Relaxed surfaces of RbAlP (P63/mmc)

Miller indices refer to the conventional cell with roughly a = 4.0 Å, c = 22.4 Å. A slab's termination, or an adsorbate's site, needn't be the most stable one. Unless it was free, the lattice is the bulk crystal's, which may come from another functional.

A (0001) slab (4 Al, 4 P and 4 Rb atoms), relaxed in r2SCAN:
12
Lattice="3.9521 0 0 -1.9761 3.4226 0 0 0 38.8513" pbc="T T F"
Rb 1.976 1.141 7.964
P 0 2.282 10.299
Al 0 0 11.116
Al 0 0 13.782
P 0 2.282 14.585
Rb 1.976 1.141 16.958
Rb 0 2.282 21.893
P 1.976 1.141 24.266
Al 0 0 25.069
Al 0 0 27.735
P 1.976 1.141 28.553
Rb 0 2.282 30.887
